Relaxed structures from a DFT study of these cases:
- an O vacancy with added H near the interface of orthorhombic Hf0.5Zr0.5O2(100) on amorphous SiO2
- an O vacancy near the interface of orthorhombic Hf0.5Zr0.5O2(100) on amorphous SiO2

They can include metastable forms and reference structures, such as a clean host or a free molecule. Learned potentials proposed many of the starting structures, and made any amorphous part.

A periodic cell (HHf25O173Si37Zr25, charge -1), relaxed in r2SCAN:
261
Lattice="11.3069 0 0 0.0483 11.343 0 0 0 25.8547" pbc="T T T"
O 9.687 7.99 0.016
O 11.194 10.26 0.029
O 6.731 1.06 0.157
O 2.88 6.003 0.165
O 4.946 7.64 0.23
O 9.308 1.879 0.288
O 0.351 6.785 0.316
O 7.264 8.838 0.254
O 4.874 4.112 0.398
O 2.447 10.919 0.38
Zr 2.416 1.841 0.967
Zr 9.113 4.125 0.957
Hf 1.095 4.979 0.971
Hf 3.558 9.307 1.092
Zr 11.297 8.605 1.206
Zr 4.646 5.831 1.312
Zr 6.836 10.691 1.29
Hf 10.466 0.607 1.447
Hf 5.905 2.776 1.366
Hf 8.229 7.396 1.41
O 8.8 10.737 1.736
O 4.249 1.588 1.776
O 10.918 3.679 1.824
O 6.601 6.186 1.851
O 1.866 8.437 1.88
O 7.689 3.314 2.429
O 2.026 3.408 2.436
O 5.319 10.079 2.418
O 0.943 1.084 2.465
O 8.901 5.606 2.576
O 9.911 7.924 2.568
O 6.48 1.021 2.739
O 3.195 5.58 2.664
O 4.162 7.909 2.664
O 11.038 10.235 2.688
O 0.696 6.118 2.926
O 5.284 4.032 2.995
O 7.481 8.672 2.966
O 3.012 10.707 3.026
O 9.787 1.612 3.11
Zr 4.601 0.505 3.64
Zr 0.261 2.849 3.631
Zr 2.427 7.327 3.642
Zr 7.064 5.113 3.661
Zr 9.27 9.695 3.742
Hf 7.946 1.809 4.03
Hf 3.426 4.075 4.03
Hf 10.306 6.3 4.025
Hf 5.649 8.585 3.983
Hf 1.259 10.877 3.998
O 3.484 1.982 4.447
O 10.329 4.236 4.508
O 5.817 6.527 4.457
O 1.233 8.791 4.493
O 8.073 11.095 4.518
O 0.507 1.281 5.048
O 7.293 3.554 5.064
O 2.75 5.809 5.127
O 9.568 8.091 5.066
O 5.058 10.336 5.057
O 1.675 3.554 5.225
O 8.471 5.83 5.208
O 6.171 1.297 5.318
O 3.934 8.081 5.263
O 10.714 10.386 5.273
O 4.682 4.238 5.71
O 0.189 6.516 5.711
O 6.955 8.8 5.684
O 2.477 11.073 5.718
O 9.164 2.001 5.756
Zr 2.304 1.799 6.304
Zr 9.103 4.079 6.309
Zr 4.571 6.337 6.302
Zr 0.063 8.631 6.291
Zr 6.839 10.894 6.309
Hf 10.363 0.628 6.634
Hf 8.111 7.407 6.608
Hf 3.64 9.667 6.642
Hf 5.851 2.866 6.676
Hf 1.355 5.121 6.666
O 6.444 6.205 7.096
O 1.924 8.551 7.131
O 8.692 10.813 7.147
O 4.148 1.722 7.184
O 10.954 3.955 7.163
O 0.833 1.113 7.637
O 7.622 3.422 7.732
O 3.14 5.637 7.699
O 9.881 7.939 7.657
O 5.403 10.217 7.716
O 8.809 5.664 7.84
O 11.035 10.204 7.844
O 1.994 3.38 7.934
O 4.285 7.962 7.871
O 6.533 1.14 7.959
O 0.736 6.28 8.328
O 7.487 8.552 8.336
O 9.743 1.752 8.419
O 5.222 3.963 8.414
O 3.049 10.823 8.371
Zr 6.953 5.207 8.917
Zr 2.49 7.406 8.878
Zr 9.173 9.733 8.875
Zr 4.732 0.627 8.982
Zr 0.171 2.881 8.968
Hf 10.21 6.41 9.197
Hf 1.211 10.838 9.159
Hf 3.422 4.01 9.344
Hf 5.683 8.699 9.315
Hf 7.914 1.925 9.353
O 5.686 6.62 9.693
O 1.218 8.782 9.69
O 10.333 4.376 9.852
O 8.197 11.255 9.929
O 3.487 1.94 9.952
O 0.537 1.198 10.182
O 2.702 5.79 10.262
O 9.614 8.155 10.26
O 7.236 3.7 10.448
O 8.404 5.999 10.419
O 5.036 10.431 10.382
O 10.66 10.387 10.369
O 6.161 1.443 10.647
O 1.588 3.521 10.644
O 3.836 8.189 10.58
O 7.014 8.959 10.947
O 0.099 6.629 11.021
O 9.156 2.2 11.129
O 4.633 4.277 11.067
O 2.24 10.829 11.112
Zr 4.458 6.372 11.431
Zr 0.089 8.72 11.402
Zr 2.16 1.564 11.534
Zr 9.001 4.273 11.513
Hf 10.068 0.468 11.68
Zr 6.79 10.977 11.682
Hf 1.217 5.242 11.831
Hf 8.236 7.564 11.843
Hf 5.92 3.057 12.112
O 6.388 6.371 12.173
H 1.901 8.36 12.206
Hf 3.509 9.602 12.175
O 10.853 4.004 12.539
O 8.522 11.129 12.581
O 0.265 1.499 12.711
O 2.953 5.892 12.817
O 9.886 8.22 12.884
O 11.04 10.336 12.938
O 3.498 0.964 12.963
O 8.78 5.855 13.024
O 4.619 7.782 13.146
O 5.216 10.401 13.14
O 6.123 1.29 13.166
O 1.891 3.317 13.293
O 7.448 3.84 13.272
Si 0.277 2.915 13.458
O 7.284 8.316 13.534
O 4.535 3.439 13.601
Si 6.097 7.267 13.564
Si 4.826 0.53 13.796
O 0.768 5.908 13.771
Si 10.357 9.306 14.005
O 2.682 9.819 14.008
Si 7.807 5.197 14.163
Si 2.249 6.147 14.32
Si 3.164 3.534 14.394
O 6.48 6.068 14.639
O 0.328 8.71 14.786
O 11.057 2.768 14.933
Si 1.904 8.953 15.102
O 9.245 9.637 15.138
O 2.88 4.919 15.172
O 2.553 7.466 15.177
O 4.764 0.697 15.426
O 2.854 2.378 15.495
O 8.688 5.016 15.51
O 0.379 0.335 15.973
Si 11.075 1.801 16.223
Si 4.103 1.859 16.376
O 5.053 3.185 16.548
O 9.556 7.376 16.463
O 9.521 1.59 16.626
Si 9.267 8.969 16.63
O 1.856 9.614 16.603
Si 9.423 5.789 16.734
O 10.813 5.018 17.067
Si 0.615 10.518 17.115
O 7.499 3.102 17.32
O 0.55 2.632 17.369
O 7.849 9.179 17.447
O 10.528 9.692 17.377
Si 6.04 3.611 17.756
O 3.68 1.421 17.886
Si 8.693 2.192 17.871
Si 11.083 3.826 18.147
O 8.649 5.598 18.127
O 6.104 5.187 18.158
O 0.957 11.308 18.491
O 8.051 0.97 18.698
O 9.725 3.118 18.726
Si 7.117 8.939 18.907
Si 7.349 5.832 19.017
O 5.568 2.774 19.056
O 5.499 9.083 19.188
O 7.339 7.404 19.314
Si 4.263 1.867 19.351
O 0.667 4.348 19.36
O 1.305 6.916 19.699
O 7.832 9.976 19.924
Si 8.477 0.088 19.979
Si 0.356 10.959 19.953
O 10.109 11.296 20.006
O 4.726 0.547 20.134
O 0.558 9.379 20.086
O 3.303 2.671 20.399
O 7.477 5.076 20.431
Si 1.177 5.453 20.388
O 3.104 8.753 20.41
Si 1.57 8.252 20.585
Si 4.715 8.809 20.61
O 2.644 5.107 20.934
O 1.01 0.441 21.134
O 5.091 4.365 21.22
O 8.045 0.89 21.288
Si 3.578 3.913 21.446
O 5.208 7.453 21.352
Si 4.707 0.176 21.716
Si 6.595 4.624 21.706
O 0.191 5.547 21.672
O 5.094 9.951 21.699
O 1.097 7.956 22.11
O 7.247 3.264 22.261
O 3.279 0.428 22.367
Si 7.27 1.669 22.439
O 5.773 1.07 22.535
Si 1.706 0.66 22.566
O 6.514 5.78 22.84
Si 0.469 6.639 22.848
Si 5.472 7.027 22.902
O 3.382 3.674 23.04
O 1.403 2.142 23.141
O 4.095 6.672 23.649
O 10.413 6.791 23.692
O 1.242 10.928 23.674
O 8.105 1.402 23.797
O 6.169 8.229 23.754
O 1.631 6.209 23.862
Si 2.508 2.853 24.144
Si 2.839 6.947 24.679
O 3.304 1.725 24.961
O 2.673 8.478 25.16
Si 7.929 1.903 25.301
Si 10.197 6.449 25.283
Si 5.877 8.676 25.267
Si 1.144 11.098 25.268
O 1.871 3.588 25.491
O 10.69 4.803 25.528
O 7.436 3.406 25.642
O 5.205 10.102 25.645
O 0.59 1.223 25.784
O 8.643 5.902 25.812

A periodic cell (HHf25O173Si37Zr25, charge +2, net moment 1 μB), relaxed in r2SCAN:
261
Lattice="11.3069 0 0 0.0483 11.343 0 0 0 25.8547" pbc="T T T"
O 11.175 10.271 0.033
O 2.819 5.997 0.053
O 6.733 1.087 0.164
O 4.705 7.788 0.235
O 9.301 1.902 0.299
O 0.327 6.766 0.287
O 7.156 8.817 0.277
O 2.439 10.859 0.336
O 4.853 4.169 0.423
Zr 9.094 4.135 0.947
Hf 1.052 4.955 0.94
Zr 2.429 1.852 0.961
Zr 4.606 5.93 1.243
Zr 11.314 8.595 1.174
Zr 6.859 10.73 1.275
Hf 10.478 0.617 1.429
Hf 5.9 2.816 1.357
Hf 8.219 7.42 1.388
Hf 3.643 9.534 1.354
O 1.947 8.441 1.749
O 8.81 10.736 1.722
O 4.262 1.591 1.798
O 10.903 3.703 1.841
O 6.547 6.243 1.833
O 7.688 3.345 2.432
O 0.956 1.094 2.47
O 2.021 3.43 2.45
O 9.92 7.944 2.547
O 5.371 10.136 2.485
O 3.204 5.613 2.608
O 8.867 5.641 2.583
O 6.511 1.057 2.746
O 11.059 10.241 2.68
O 4.18 7.965 2.752
O 0.7 6.171 2.911
O 5.295 4.016 3.033
O 7.503 8.679 2.992
O 3.042 10.733 3.026
O 9.799 1.62 3.112
Zr 0.265 2.87 3.628
Zr 7.049 5.134 3.648
Zr 2.415 7.334 3.622
Zr 4.676 0.582 3.687
Zr 9.282 9.713 3.719
Hf 7.975 1.845 4.022
Hf 3.434 4.104 4
Hf 10.298 6.327 4.006
Hf 5.691 8.602 4.029
Hf 1.251 10.916 4
O 3.495 2.012 4.463
O 10.341 4.265 4.514
O 5.842 6.55 4.492
O 1.263 8.817 4.466
O 8.095 11.121 4.53
O 0.513 1.306 5.045
O 7.307 3.584 5.068
O 2.769 5.836 5.093
O 9.582 8.115 5.057
O 5.073 10.369 5.075
O 1.687 3.577 5.238
O 8.483 5.853 5.229
O 6.167 1.326 5.321
O 3.968 8.1 5.321
O 10.739 10.406 5.27
O 4.681 4.269 5.72
O 0.208 6.55 5.698
O 6.981 8.842 5.717
O 2.487 11.099 5.719
O 9.175 2.037 5.767
Zr 2.321 1.826 6.302
Zr 9.116 4.11 6.308
Zr 4.586 6.357 6.306
Zr 0.086 8.648 6.272
Zr 6.863 10.927 6.308
Hf 10.378 0.656 6.621
Hf 1.368 5.153 6.65
Hf 8.141 7.438 6.605
Hf 3.665 9.7 6.643
Hf 5.864 2.916 6.673
O 6.448 6.252 7.12
O 1.927 8.594 7.144
O 4.152 1.759 7.211
O 10.96 4 7.178
O 8.693 10.857 7.179
O 0.838 1.147 7.609
O 7.634 3.464 7.731
O 3.141 5.68 7.684
O 9.905 7.977 7.651
O 5.431 10.254 7.718
O 11.041 10.234 7.835
O 2.003 3.411 7.95
O 8.805 5.713 7.866
O 4.277 8.008 7.909
O 6.545 1.183 7.973
O 0.756 6.294 8.336
O 9.78 1.783 8.434
O 5.249 3.99 8.425
O 7.524 8.57 8.358
O 3.08 10.847 8.394
Zr 6.958 5.257 8.93
Zr 2.503 7.44 8.893
Zr 9.21 9.761 8.886
Zr 4.768 0.659 8.989
Zr 0.191 2.916 8.969
Hf 1.228 10.854 9.135
Hf 10.235 6.456 9.205
Hf 7.943 1.962 9.349
Hf 5.704 8.734 9.322
Hf 3.437 4.048 9.359
O 5.703 6.653 9.694
O 1.221 8.793 9.687
O 10.373 4.42 9.879
O 3.544 1.976 10.018
O 8.282 11.302 9.977
O 0.643 1.232 10.118
O 2.741 5.826 10.249
O 9.646 8.191 10.262
O 7.315 3.732 10.415
O 8.437 6.013 10.421
O 10.705 10.418 10.36
O 5.081 10.479 10.362
O 6.202 1.475 10.624
O 1.62 3.54 10.647
O 3.855 8.227 10.591
O 0.12 6.655 11.038
O 7.038 8.993 10.954
O 9.173 2.236 11.146
O 4.68 4.324 11.055
O 2.196 10.818 11.13
Zr 0.119 8.768 11.43
Zr 2.18 1.555 11.534
Zr 9.038 4.31 11.528
Zr 4.47 6.42 11.46
Hf 10.012 0.458 11.676
Zr 6.796 10.998 11.699
Hf 1.218 5.253 11.851
Hf 8.244 7.589 11.862
Hf 5.914 3.061 12.106
O 6.401 6.416 12.16
H 1.92 8.373 12.204
Hf 3.51 9.648 12.245
O 10.863 3.998 12.546
O 0.274 1.487 12.62
O 8.512 11.137 12.624
O 2.973 5.875 12.811
O 3.51 0.833 12.925
O 9.911 8.217 12.872
O 11.024 10.336 12.935
O 8.783 5.837 13.018
O 6.115 1.285 13.138
O 7.442 3.842 13.226
O 4.626 7.788 13.165
O 5.275 10.372 13.156
O 1.89 3.249 13.286
Si 0.269 2.867 13.444
O 4.498 3.361 13.541
Si 6.111 7.279 13.582
O 7.31 8.314 13.551
Si 4.851 0.5 13.811
O 0.795 5.872 13.774
Si 10.37 9.292 14.026
O 2.698 9.79 14.046
Si 7.8 5.18 14.165
Si 2.277 6.109 14.332
Si 3.159 3.474 14.399
O 6.469 6.049 14.618
O 0.359 8.669 14.744
O 11.007 2.639 14.884
Si 1.917 8.905 15.136
O 9.266 9.625 15.148
O 2.903 4.867 15.157
O 2.583 7.426 15.179
O 4.784 0.672 15.425
O 2.861 2.312 15.481
O 8.669 4.972 15.497
O 0.363 0.245 15.996
Si 11.042 1.71 16.214
Si 4.112 1.828 16.39
O 9.529 7.339 16.403
O 5.051 3.162 16.524
O 9.494 1.517 16.627
Si 9.257 8.927 16.637
O 1.855 9.543 16.63
Si 9.417 5.757 16.718
O 10.809 4.976 16.999
Si 0.611 10.442 17.153
O 0.544 2.578 17.308
O 7.496 3.078 17.3
O 7.841 9.156 17.435
O 10.534 9.602 17.399
Si 6.043 3.603 17.735
O 3.687 1.399 17.894
Si 8.682 2.164 17.867
Si 11.092 3.786 18.081
O 6.116 5.183 18.109
O 8.665 5.588 18.121
O 0.972 11.2 18.534
O 8.026 0.97 18.718
O 9.738 3.096 18.686
Si 7.105 8.928 18.898
O 5.556 2.794 19.046
Si 7.348 5.822 18.992
O 0.725 4.324 19.248
O 5.486 9.088 19.171
O 7.32 7.391 19.297
Si 4.268 1.871 19.356
O 1.312 6.913 19.671
O 7.818 9.96 19.919
Si 8.462 0.071 19.984
Si 0.336 10.918 19.997
O 10.095 11.274 19.99
O 4.745 0.562 20.149
Si 1.137 5.431 20.311
O 0.524 9.349 20.263
O 3.301 2.673 20.4
O 7.458 5.056 20.404
O 3.094 8.75 20.416
Si 1.581 8.207 20.617
Si 4.707 8.819 20.589
O 2.548 5.074 20.993
O 0.983 0.466 21.137
O 5.05 4.43 21.214
O 8.039 0.867 21.303
O 5.208 7.462 21.328
Si 3.555 3.916 21.444
O 0.033 5.524 21.508
Si 4.706 0.173 21.724
Si 6.573 4.628 21.679
O 5.079 9.946 21.698
O 7.191 3.257 22.245
O 1.199 7.782 22.155
O 3.272 0.426 22.373
Si 7.254 1.664 22.43
Si 1.698 0.656 22.553
O 5.771 1.042 22.573
O 6.529 5.794 22.822
Si 0.397 6.481 22.758
Si 5.457 7.009 22.857
O 3.414 3.639 23.047
O 1.4 2.126 23.173
O 4.053 6.551 23.536
O 1.531 5.814 23.714
O 10.399 6.741 23.665
O 1.235 10.914 23.666
O 8.108 1.434 23.794
O 6.023 8.222 23.795
Si 2.521 2.836 24.138
Si 2.719 6.645 24.428
O 2.295 8.218 24.79
O 3.321 1.725 24.99
Si 1.127 11.096 25.25
Si 7.928 1.927 25.288
Si 10.172 6.446 25.256
Si 5.752 8.727 25.288
O 1.879 3.568 25.509
O 10.659 4.786 25.522
O 7.42 3.426 25.653
O 5.162 10.184 25.72
O 0.603 1.221 25.796
O 8.626 5.914 25.816
O 9.677 8.002 25.848

A periodic cell (HHf25O173Si37Zr25, charge +2, net moment 1 μB), relaxed in r2SCAN:
261
Lattice="11.3069 0 0 0.0483 11.343 0 0 0 25.8547" pbc="T T T"
O 11.179 10.281 0.019
O 6.721 1.07 0.153
O 2.862 6.006 0.16
O 4.933 7.65 0.215
O 9.294 1.888 0.294
O 0.321 6.774 0.316
O 7.25 8.836 0.25
O 4.854 4.1 0.407
O 2.438 10.915 0.364
Zr 2.424 1.841 0.928
Zr 9.104 4.123 0.928
Hf 1.078 4.962 0.898
Hf 3.542 9.28 1.015
Zr 11.283 8.611 1.165
Zr 4.638 5.836 1.272
Zr 6.821 10.693 1.254
Hf 10.465 0.61 1.419
Hf 5.911 2.773 1.353
Hf 8.223 7.401 1.387
O 8.79 10.733 1.739
O 4.248 1.59 1.78
O 10.91 3.695 1.82
O 6.587 6.192 1.851
O 1.85 8.45 1.877
O 7.688 3.327 2.43
O 2.029 3.419 2.434
O 5.324 10.1 2.416
O 0.932 1.096 2.458
O 9.907 7.933 2.549
O 8.892 5.613 2.581
O 6.49 1.03 2.74
O 3.228 5.598 2.67
O 4.157 7.935 2.653
O 11.039 10.236 2.681
O 0.705 6.131 2.941
O 5.289 4.016 3.015
O 7.478 8.665 2.978
O 9.787 1.617 3.112
O 3.008 10.737 3.053
Zr 4.597 0.517 3.606
Zr 0.262 2.858 3.594
Zr 7.051 5.12 3.632
Zr 2.413 7.335 3.594
Zr 9.259 9.706 3.698
Hf 7.95 1.822 4.002
Hf 3.424 4.083 4.003
Hf 10.305 6.308 3.991
Hf 5.638 8.601 3.953
Hf 1.253 10.891 3.974
O 3.489 1.988 4.476
O 10.331 4.245 4.518
O 5.814 6.54 4.473
O 1.243 8.8 4.512
O 8.078 11.106 4.532
O 0.508 1.292 5.043
O 7.297 3.563 5.066
O 2.747 5.821 5.123
O 9.566 8.099 5.051
O 5.056 10.35 5.06
O 1.672 3.563 5.236
O 8.461 5.838 5.22
O 6.164 1.311 5.331
O 3.935 8.095 5.28
O 10.698 10.393 5.27
O 4.678 4.26 5.722
O 0.171 6.527 5.726
O 6.95 8.824 5.696
O 2.458 11.082 5.747
O 9.164 2.022 5.768
Zr 0.068 8.638 6.249
Zr 2.31 1.808 6.275
Zr 9.113 4.092 6.276
Zr 4.571 6.349 6.263
Zr 6.842 10.907 6.268
Hf 10.377 0.644 6.591
Hf 5.866 2.896 6.647
Hf 1.362 5.14 6.634
Hf 8.121 7.428 6.563
Hf 3.651 9.687 6.622
O 6.427 6.244 7.118
O 4.137 1.756 7.23
O 10.947 3.983 7.187
O 1.911 8.588 7.17
O 8.675 10.854 7.172
O 0.825 1.141 7.622
O 9.87 7.973 7.65
O 7.625 3.454 7.727
O 3.137 5.669 7.693
O 5.415 10.252 7.731
O 11.039 10.216 7.83
O 1.994 3.401 7.948
O 8.791 5.699 7.85
O 4.265 8.002 7.901
O 6.53 1.176 7.969
O 0.744 6.293 8.343
O 9.772 1.762 8.444
O 5.246 3.983 8.431
O 7.499 8.565 8.354
O 3.074 10.84 8.398
Zr 9.191 9.765 8.839
Zr 0.179 2.906 8.949
Zr 6.939 5.25 8.9
Zr 2.481 7.429 8.867
Zr 4.748 0.666 8.958
Hf 1.22 10.859 9.12
Hf 10.208 6.441 9.17
Hf 7.93 1.955 9.318
Hf 3.428 4.06 9.331
Hf 5.703 8.725 9.293
O 5.685 6.668 9.699
O 1.241 8.797 9.748
O 10.375 4.42 9.878
O 3.543 1.978 10.027
O 8.233 11.279 9.96
O 0.624 1.224 10.148
O 2.733 5.824 10.248
O 9.617 8.185 10.252
O 10.672 10.422 10.339
O 7.308 3.724 10.407
O 8.421 6.002 10.401
O 5.027 10.476 10.422
O 6.193 1.47 10.609
O 1.614 3.533 10.636
O 3.807 8.235 10.623
O 0.116 6.668 11.043
O 6.999 8.991 10.963
O 9.159 2.219 11.139
O 4.668 4.33 11.059
O 2.226 10.845 11.095
Zr 11.324 8.76 11.382
Zr 2.183 1.568 11.522
Zr 9.032 4.299 11.511
Zr 4.465 6.411 11.462
Hf 10.047 0.48 11.672
Zr 6.851 11.016 11.674
Hf 1.197 5.236 11.823
Hf 8.2 7.562 11.842
Hf 5.928 3.062 12.067
Hf 3.686 9.761 12.069
O 6.394 6.37 12.164
O 10.862 3.971 12.516
O 8.546 11.138 12.62
O 0.278 1.468 12.666
H 1.852 8.649 12.671
O 2.921 5.926 12.79
O 3.531 0.731 12.905
O 9.854 8.205 12.853
O 11.016 10.295 12.92
O 8.786 5.816 12.998
O 6.147 1.284 13.113
O 7.452 3.82 13.221
O 4.64 7.765 13.168
O 5.322 10.361 13.185
O 1.898 3.231 13.267
Si 0.27 2.874 13.45
O 4.49 3.295 13.509
Si 6.111 7.236 13.593
O 7.308 8.271 13.553
Si 4.895 0.511 13.803
O 0.769 5.806 13.781
O 2.522 9.567 13.781
Si 10.31 9.274 14.006
Si 7.822 5.154 14.161
Si 2.249 6.067 14.327
Si 3.165 3.438 14.381
O 6.48 6.006 14.622
O 0.27 8.6 14.747
O 11.022 2.719 14.903
O 2.935 4.843 15.123
Si 1.826 8.828 15.085
O 9.224 9.625 15.135
O 2.523 7.38 15.202
O 4.801 0.681 15.412
O 2.855 2.284 15.466
O 8.712 4.974 15.482
O 0.351 0.313 15.944
Si 11.032 1.771 16.221
Si 4.111 1.824 16.388
O 9.533 7.348 16.414
O 5.023 3.175 16.518
O 1.873 9.63 16.483
O 9.483 1.556 16.613
Si 9.261 8.938 16.634
Si 9.421 5.765 16.727
O 10.814 5.001 17.051
Si 0.623 10.501 17.083
O 0.524 2.609 17.343
O 7.47 3.087 17.276
O 10.568 9.631 17.332
O 7.86 9.165 17.453
Si 6.02 3.609 17.733
O 3.684 1.374 17.878
Si 8.654 2.178 17.857
Si 11.065 3.804 18.137
O 6.09 5.183 18.129
O 8.629 5.58 18.1
O 1.009 11.246 18.46
O 8.002 0.973 18.697
O 9.696 3.107 18.694
Si 7.119 8.927 18.918
O 5.547 2.767 19.025
Si 7.335 5.819 19.004
O 5.5 9.072 19.182
Si 4.262 1.844 19.348
O 0.653 4.315 19.347
O 7.34 7.389 19.31
O 1.275 6.893 19.678
O 7.841 9.969 19.923
Si 0.358 10.934 19.921
O 10.12 11.31 19.892
Si 8.484 0.083 19.958
O 4.745 0.534 20.131
O 0.528 9.354 20.088
O 3.288 2.647 20.38
O 7.465 5.048 20.408
Si 1.16 5.43 20.369
O 3.086 8.732 20.367
Si 1.555 8.227 20.563
Si 4.694 8.787 20.589
O 2.63 5.091 20.913
O 1.005 0.419 21.105
O 5.083 4.341 21.192
O 8.102 0.874 21.291
O 5.182 7.427 21.332
Si 3.568 3.898 21.414
Si 4.713 0.151 21.71
Si 6.585 4.597 21.684
O 0.178 5.52 21.658
O 5.059 9.918 21.695
O 1.115 7.923 22.099
O 7.234 3.238 22.246
O 3.284 0.433 22.358
Si 7.285 1.643 22.418
Si 1.706 0.643 22.531
O 5.802 1.015 22.53
O 6.494 5.75 22.824
Si 0.456 6.617 22.822
Si 5.461 7.002 22.874
O 3.378 3.666 23.015
O 1.395 2.12 23.127
O 4.084 6.665 23.645
O 10.401 6.788 23.672
O 6.169 8.2 23.735
O 1.242 10.918 23.655
O 8.115 1.397 23.793
O 1.599 6.181 23.869
Si 2.505 2.842 24.102
Si 2.818 6.926 24.647
O 3.305 1.73 24.952
O 2.643 8.459 25.151
Si 5.877 8.67 25.232
Si 1.136 11.105 25.239
Si 7.923 1.906 25.281
Si 10.178 6.45 25.252
O 1.863 3.58 25.46
O 10.669 4.793 25.498
O 7.425 3.408 25.643
O 5.202 10.097 25.622
O 0.59 1.228 25.777
O 8.631 5.905 25.811
O 9.672 7.996 25.848
